Relaxed structures: R-3m YOF(0001) on I4/mmm Sr2ZnN2(001)

6 cells of YOF(0001) on 5 of Sr2ZnN2(001), with [1-210] along [010]; the film is strained by +1.5% and −2.4% in the plane and +0.6% along its normal. The learned potential PET-MAD placed the film on the substrate, for up to three pairs of terminations. DFT then relaxed up to 6 Å on each side of the interface, with the rest of the substrate held and the rest of the film rigid, and the same atoms of each slab alone.

The interface (36 F, 40 N, 36 O, 40 Sr, 36 Y and 20 Zn atoms), relaxed in r2SCAN+rVV10:
208
Lattice="3.8412 0 0 0 19.206 0 0 0 57.6" pbc="T T F"
Sr 0.005 0.002 6.984
Sr 0.005 3.843 6.984
Sr 0.005 7.684 6.984
Sr 0.005 11.526 6.984
Sr 0.005 15.367 6.984
N 1.924 1.92 7.274
N 1.924 5.762 7.274
N 1.924 9.603 7.274
N 1.924 13.444 7.274
N 1.924 17.285 7.274
Zn 1.922 1.922 9.094
Zn 1.922 5.763 9.094
Zn 1.922 9.604 9.094
Zn 1.922 13.446 9.094
Zn 1.922 17.287 9.094
N 1.92 1.92 10.918
N 1.92 5.762 10.918
N 1.92 9.603 10.918
N 1.92 13.444 10.918
N 1.92 17.285 10.918
Sr 3.837 0 11.1
Sr 3.837 3.841 11.1
Sr 3.837 7.682 11.1
Sr 3.837 11.523 11.1
Sr 3.837 15.365 11.1
Sr 1.921 1.921 13.444
Sr 1.921 5.762 13.444
Sr 1.921 9.603 13.444
Sr 1.921 13.444 13.444
Sr 1.921 17.285 13.444
N 0 0 13.64
N 0 3.841 13.64
N 0 7.682 13.64
N 0 11.524 13.64
N 0 15.365 13.64
Zn 0 0 15.467
Zn 0 3.841 15.467
Zn 0 7.682 15.467
Zn 0 11.524 15.467
Zn 0 15.365 15.467
N 0 0 17.293
N 0 3.841 17.293
N 0 7.682 17.293
N 0 11.524 17.293
N 0 15.365 17.293
Sr 1.921 1.921 17.489
Sr 1.921 5.762 17.489
Sr 1.921 9.603 17.489
Sr 1.921 13.444 17.489
Sr 1.921 17.285 17.489
Sr 0 0 19.836
Sr 0 3.841 19.836
Sr 0 7.682 19.836
Sr 0 11.524 19.836
Sr 0 15.365 19.836
N 1.921 1.921 20.032
N 1.921 5.762 20.032
N 1.921 9.603 20.032
N 1.921 13.444 20.032
N 1.921 17.285 20.032
Zn 1.921 1.921 21.858
Zn 1.921 5.762 21.858
Zn 1.921 9.603 21.858
Zn 1.921 13.444 21.858
Zn 1.921 17.285 21.858
N 1.921 1.921 23.685
N 1.921 5.762 23.685
N 1.921 9.603 23.685
N 1.921 13.444 23.685
N 1.921 17.285 23.685
Sr 0 0 23.881
Sr 0 3.841 23.881
Sr 0 7.682 23.881
Sr 0 11.524 23.881
Sr 0 15.365 23.881
Sr 1.921 1.916 26.223
Sr 1.928 5.76 26.219
Sr 1.919 9.605 26.222
Sr 1.924 13.447 26.227
Sr 1.921 17.281 26.229
N 0.007 0.006 26.432
N 0 3.841 26.429
N 0.004 7.676 26.425
N 0.004 11.517 26.416
N 3.835 15.366 26.422
Zn 0.012 7.655 28.246
Zn 3.835 11.507 28.239
Zn 0.017 15.374 28.249
Zn 3.823 0.02 28.256
Zn 0.032 3.839 28.251
N 3.809 0.021 30.083
N 0.057 3.832 30.078
N 0.022 7.646 30.073
N 3.826 11.505 30.061
N 0.037 15.378 30.072
Sr 2.02 1.948 30.29
Sr 1.836 5.743 30.275
Sr 2.081 9.552 30.295
Sr 1.823 13.416 30.313
Sr 1.904 17.325 30.315
F 2.829 2.434 32.781
F 1.127 5.762 32.789
F 2.846 9.056 32.835
F 1.161 18.345 32.827
F 1.125 12.22 32.928
F 2.88 15.274 32.99
Y 1.016 3.602 33.829
Y 2.951 0.348 33.876
Y 2.963 6.861 33.863
Y 1.022 10.073 33.967
Y 2.967 13.223 34.039
Y 1.032 16.361 34.002
O 1.008 1.415 34.425
O 2.959 4.662 34.406
O 1.022 7.89 34.463
O 2.977 17.433 34.546
O 2.959 11.069 34.566
O 1.03 14.235 34.615
O 1.033 3.631 36.105
O 2.949 6.831 36.134
O 2.941 0.443 36.16
O 1.035 10.026 36.22
O 2.955 13.226 36.284
O 1.043 16.439 36.252
Y 1.023 1.48 36.708
Y 2.952 4.671 36.691
Y 1.03 7.865 36.739
Y 2.955 11.067 36.81
Y 1.036 14.282 36.834
Y 2.96 17.498 36.782
F 2.951 2.572 37.787
F 1.031 5.74 37.784
F 2.954 8.922 37.823
F 1.03 18.588 37.822
F 1.034 12.132 37.859
F 2.958 15.367 37.858
F 1.034 1.532 39.183
F 2.954 4.733 39.183
F 1.034 7.934 39.183
F 2.954 11.135 39.183
F 1.034 14.336 39.183
F 2.954 17.537 39.183
Y 2.954 2.594 40.242
Y 1.033 5.795 40.242
Y 2.954 8.996 40.242
Y 1.033 12.197 40.242
Y 2.954 15.398 40.242
Y 1.033 18.599 40.242
O 2.954 0.438 40.805
O 1.033 3.639 40.805
O 2.954 6.84 40.805
O 1.033 10.041 40.805
O 2.954 13.242 40.805
O 1.033 16.443 40.805
O 2.955 2.601 42.525
O 1.034 5.802 42.525
O 2.955 9.003 42.525
O 1.034 12.204 42.525
O 2.955 15.405 42.525
O 1.034 18.606 42.525
Y 2.955 0.445 43.09
Y 1.034 3.646 43.09
Y 2.955 6.847 43.09
Y 1.034 10.048 43.09
Y 2.955 13.249 43.09
Y 1.034 16.45 43.09
F 1.034 1.508 44.148
F 2.955 4.709 44.148
F 1.034 7.91 44.148
F 2.955 11.111 44.148
F 1.034 14.312 44.148
F 2.955 17.513 44.148
F 2.954 0.465 45.5
F 1.034 3.666 45.5
F 2.954 6.867 45.5
F 1.034 10.068 45.5
F 2.954 13.269 45.5
F 1.034 16.47 45.5
Y 1.031 1.542 46.571
Y 2.951 4.743 46.571
Y 1.031 7.944 46.571
Y 2.951 11.145 46.571
Y 1.031 14.346 46.571
Y 2.951 17.547 46.571
O 2.954 2.586 47.139
O 1.033 5.787 47.139
O 2.954 8.988 47.139
O 1.033 12.189 47.139
O 2.954 15.39 47.139
O 1.033 18.591 47.139
O 1.035 1.566 48.825
O 2.956 4.767 48.825
O 1.035 7.968 48.825
O 2.956 11.169 48.825
O 1.035 14.37 48.825
O 2.956 17.571 48.825
Y 2.955 2.606 49.403
Y 1.034 5.807 49.403
Y 2.955 9.008 49.403
Y 1.034 12.209 49.403
Y 2.955 15.41 49.403
Y 1.034 18.611 49.403
F 2.957 0.502 50.481
F 1.036 3.703 50.481
F 2.957 6.904 50.481
F 1.036 10.105 50.481
F 2.957 13.306 50.481
F 1.036 16.507 50.481

The strained slab of R-3m YOF(0001) alone (36 F, 36 O and 36 Y atoms), relaxed in r2SCAN+rVV10:
108
Lattice="3.8412 0 0 0 19.206 0 0 0 30.72" pbc="T T F"
F 2.96 2.502 6.56
F 1.039 5.703 6.56
F 2.96 8.904 6.56
F 1.039 12.105 6.56
F 2.96 15.306 6.56
F 1.039 18.507 6.56
Y 2.959 0.396 7.636
Y 1.038 3.597 7.636
Y 2.959 6.798 7.636
Y 1.038 9.999 7.636
Y 2.959 13.2 7.636
Y 1.038 16.401 7.636
O 1.039 1.436 8.207
O 2.959 4.637 8.207
O 1.039 7.838 8.207
O 2.959 11.039 8.207
O 1.039 14.24 8.207
O 2.959 17.441 8.207
O 2.959 0.419 9.893
O 1.039 3.62 9.893
O 2.959 6.821 9.893
O 1.039 10.022 9.893
O 2.959 13.223 9.893
O 1.039 16.424 9.893
Y 1.038 1.463 10.463
Y 2.959 4.664 10.463
Y 1.038 7.865 10.463
Y 2.959 11.066 10.463
Y 1.038 14.267 10.463
Y 2.959 17.468 10.463
F 2.959 2.54 11.522
F 1.038 5.741 11.522
F 2.959 8.942 11.522
F 1.038 12.143 11.522
F 2.959 15.344 11.522
F 1.038 18.545 11.522
F 1.038 1.523 12.886
F 2.958 4.724 12.886
F 1.038 7.925 12.886
F 2.958 11.126 12.886
F 1.038 14.327 12.886
F 2.958 17.528 12.886
Y 2.958 2.585 13.946
Y 1.037 5.786 13.946
Y 2.958 8.987 13.946
Y 1.037 12.188 13.946
Y 2.958 15.389 13.946
Y 1.037 18.59 13.946
O 2.958 0.429 14.509
O 1.037 3.63 14.509
O 2.958 6.831 14.509
O 1.037 10.032 14.509
O 2.958 13.233 14.509
O 1.037 16.434 14.509
O 2.958 2.592 16.228
O 1.038 5.793 16.228
O 2.958 8.994 16.228
O 1.038 12.195 16.228
O 2.958 15.396 16.228
O 1.038 18.597 16.228
Y 2.959 0.436 16.793
Y 1.038 3.637 16.793
Y 2.959 6.838 16.793
Y 1.038 10.039 16.793
Y 2.959 13.24 16.793
Y 1.038 16.441 16.793
F 1.038 1.499 17.851
F 2.958 4.7 17.851
F 1.038 7.901 17.851
F 2.958 11.102 17.851
F 1.038 14.303 17.851
F 2.958 17.504 17.851
F 2.958 0.456 19.203
F 1.038 3.657 19.203
F 2.958 6.858 19.203
F 1.038 10.059 19.203
F 2.958 13.26 19.203
F 1.038 16.461 19.203
Y 1.034 1.533 20.274
Y 2.955 4.734 20.274
Y 1.034 7.935 20.274
Y 2.955 11.136 20.274
Y 1.034 14.337 20.274
Y 2.955 17.538 20.274
O 2.958 2.576 20.842
O 1.037 5.778 20.842
O 2.958 8.979 20.842
O 1.037 12.18 20.842
O 2.958 15.38 20.842
O 1.037 18.582 20.842
O 1.039 1.557 22.529
O 2.96 4.758 22.529
O 1.039 7.959 22.529
O 2.96 11.16 22.529
O 1.039 14.361 22.529
O 2.96 17.562 22.529
Y 2.958 2.597 23.107
Y 1.038 5.798 23.107
Y 2.958 8.999 23.107
Y 1.038 12.2 23.107
Y 2.958 15.401 23.107
Y 1.038 18.602 23.107
F 2.961 0.493 24.184
F 1.04 3.693 24.184
F 2.961 6.894 24.184
F 1.04 10.096 24.184
F 2.961 13.296 24.184
F 1.04 16.498 24.184
